Relaxed structures: Im-3m K(110) on Fm-3m MgO(100)

4 cells of K(110) on 9 of MgO(100), with [1-11] along [011]; the film is strained by +2.5% and −3.4% in the plane and −0.4% along its normal. The learned potential PET-MAD placed the film on the substrate, for up to three pairs of terminations. DFT then relaxed up to 6 Å on each side of the interface, with the rest of the substrate held and the rest of the film rigid, and the same atoms of each slab alone.

The interface (K16Mg81O81), relaxed in r2SCAN+rVV10:
178
Lattice="-8.8772 0 0 -2.9591 -8.8772 0 0 0 44.8" pbc="T T F"
O -10.359 -7.398 6.599
O -7.4 -7.398 6.599
O -4.441 -7.398 6.599
Mg -8.88 -5.918 6.615
Mg -5.921 -5.918 6.615
Mg -2.962 -5.918 6.615
O -7.4 -4.439 6.599
O -4.441 -4.439 6.599
O -1.482 -4.439 6.599
Mg -8.88 -2.959 6.615
Mg -5.921 -2.959 6.615
Mg -2.962 -2.959 6.615
O -7.4 -1.48 6.599
O -4.441 -1.48 6.599
O -1.482 -1.48 6.599
Mg -5.921 0 6.615
Mg -2.962 0 6.615
Mg -0.003 0 6.615
Mg -10.359 -7.398 8.704
Mg -7.4 -7.398 8.704
Mg -4.441 -7.398 8.704
O -8.88 -5.919 8.722
O -5.921 -5.919 8.722
O -2.962 -5.919 8.722
Mg -7.4 -4.439 8.704
Mg -4.441 -4.439 8.704
Mg -1.482 -4.439 8.704
O -8.88 -2.96 8.722
O -5.921 -2.96 8.722
O -2.962 -2.96 8.722
Mg -7.4 -1.48 8.704
Mg -4.441 -1.48 8.704
Mg -1.482 -1.48 8.704
O -5.921 -0.001 8.722
O -2.962 -0.001 8.722
O -0.003 -0.001 8.722
O -10.358 -7.398 10.816
O -7.4 -7.398 10.816
O -4.44 -7.398 10.816
Mg -8.879 -5.918 10.798
Mg -5.92 -5.918 10.798
Mg -2.961 -5.918 10.798
O -7.4 -4.439 10.816
O -4.44 -4.439 10.816
O -1.481 -4.439 10.816
Mg -8.879 -2.959 10.798
Mg -5.92 -2.959 10.798
Mg -2.961 -2.959 10.798
O -7.4 -1.48 10.816
O -4.44 -1.48 10.816
O -1.481 -1.48 10.816
Mg -5.92 0 10.798
Mg -2.961 0 10.798
Mg -0.002 0 10.798
Mg -10.357 -7.398 12.898
Mg -7.398 -7.398 12.898
Mg -4.439 -7.398 12.898
O -8.877 -5.918 12.898
O -5.918 -5.918 12.898
O -2.959 -5.918 12.898
Mg -7.398 -4.439 12.898
Mg -4.439 -4.439 12.898
Mg -1.48 -4.439 12.898
O -8.877 -2.959 12.898
O -5.918 -2.959 12.898
O -2.959 -2.959 12.898
Mg -7.398 -1.48 12.898
Mg -4.439 -1.48 12.898
Mg -1.48 -1.48 12.898
O -5.918 0 12.898
O -2.959 0 12.898
O 0 0 12.898
O -10.357 -7.398 14.991
O -7.398 -7.398 14.991
O -4.439 -7.398 14.991
Mg -8.877 -5.918 14.991
Mg -5.918 -5.918 14.991
Mg -2.959 -5.918 14.991
O -7.398 -4.439 14.991
O -4.439 -4.439 14.991
O -1.48 -4.439 14.991
Mg -8.877 -2.959 14.991
Mg -5.918 -2.959 14.991
Mg -2.959 -2.959 14.991
O -7.398 -1.48 14.991
O -4.439 -1.48 14.991
O -1.48 -1.48 14.991
Mg -5.918 0 14.991
Mg -2.959 0 14.991
Mg 0 0 14.991
Mg -10.357 -7.398 17.083
Mg -7.398 -7.398 17.083
Mg -4.439 -7.398 17.083
O -8.877 -5.918 17.083
O -5.918 -5.918 17.083
O -2.959 -5.918 17.083
Mg -7.398 -4.439 17.083
Mg -4.439 -4.439 17.083
Mg -1.48 -4.439 17.083
O -8.877 -2.959 17.083
O -5.918 -2.959 17.083
O -2.959 -2.959 17.083
Mg -7.398 -1.48 17.083
Mg -4.439 -1.48 17.083
Mg -1.48 -1.48 17.083
O -5.918 0 17.083
O -2.959 0 17.083
O 0 0 17.083
O -10.357 -7.398 19.184
O -7.397 -7.397 19.185
O -4.439 -7.398 19.186
Mg -8.877 -5.916 19.183
Mg -5.918 -5.917 19.184
Mg -2.959 -5.917 19.183
O -7.397 -4.438 19.188
O -4.439 -4.438 19.187
O -1.479 -4.438 19.188
Mg -8.877 -2.961 19.186
Mg -5.918 -2.961 19.185
Mg -2.958 -2.96 19.184
O -7.398 -1.483 19.187
O -4.438 -1.482 19.186
O -1.479 -1.482 19.187
Mg -8.877 -0.003 19.183
Mg -5.918 -0.002 19.182
Mg -2.958 -0.002 19.183
Mg -10.357 -7.399 21.279
Mg -7.396 -7.397 21.283
Mg -4.438 -7.401 21.286
O -8.876 -5.915 21.283
O -5.918 -5.918 21.287
O -2.96 -5.918 21.282
Mg -7.398 -4.439 21.299
Mg -4.437 -4.439 21.295
Mg -1.479 -4.436 21.296
O -8.876 -2.962 21.299
O -5.919 -2.964 21.293
O -2.957 -2.959 21.291
Mg -7.397 -1.487 21.292
Mg -4.439 -1.484 21.289
Mg -1.478 -1.483 21.294
O -8.877 -0.005 21.28
O -5.917 -0.003 21.275
O -2.958 -0.002 21.282
Mg -8.877 -8.872 23.348
Mg -11.826 -8.876 23.361
Mg -5.927 -8.875 23.368
O -10.355 -7.402 23.385
O -7.4 -7.397 23.4
O -4.436 -7.407 23.413
Mg -8.885 -5.929 23.366
Mg -5.912 -5.929 23.375
Mg -2.958 -5.929 23.368
O -7.398 -4.451 23.449
O -4.432 -4.444 23.42
O -1.484 -4.442 23.429
Mg -8.877 -2.959 23.413
Mg -5.913 -2.964 23.395
Mg -2.959 -2.95 23.388
O -7.39 -1.478 23.417
O -4.443 -1.476 23.41
O -1.479 -1.472 23.427
K -7.473 -5.167 26.958
K -1.467 -0.173 26.991
K -2.964 -4.581 27.096
K -5.945 -0.797 27.092
K -8.925 -2.704 30.54
K -10.416 -7.144 30.553
K -5.984 -7.147 30.682
K -4.489 -2.714 30.748
K -7.476 -4.939 34.319
K -3.037 -4.939 34.319
K -5.996 -0.5 34.319
K -1.558 -0.5 34.319
K -10.434 -7.159 38.05
K -5.995 -7.159 38.05
K -8.954 -2.721 38.05
K -4.516 -2.721 38.05

The strained slab of Im-3m K(110) alone (K16), relaxed in r2SCAN+rVV10:
16
Lattice="-8.8772 0 0 -2.9591 -8.8772 0 0 0 25.6" pbc="T T F"
K -7.765 -5.163 7.211
K -3.318 -5.122 7.222
K -6.277 -0.724 7.215
K -1.834 -0.686 7.223
K -10.442 -7.16 10.947
K -8.963 -2.731 10.939
K -5.992 -7.161 10.951
K -4.523 -2.727 10.954
K -7.497 -4.945 14.658
K -3.058 -4.945 14.658
K -6.017 -0.507 14.658
K -1.579 -0.507 14.658
K -10.455 -7.166 18.389
K -6.016 -7.166 18.389
K -8.975 -2.727 18.389
K -4.537 -2.727 18.389
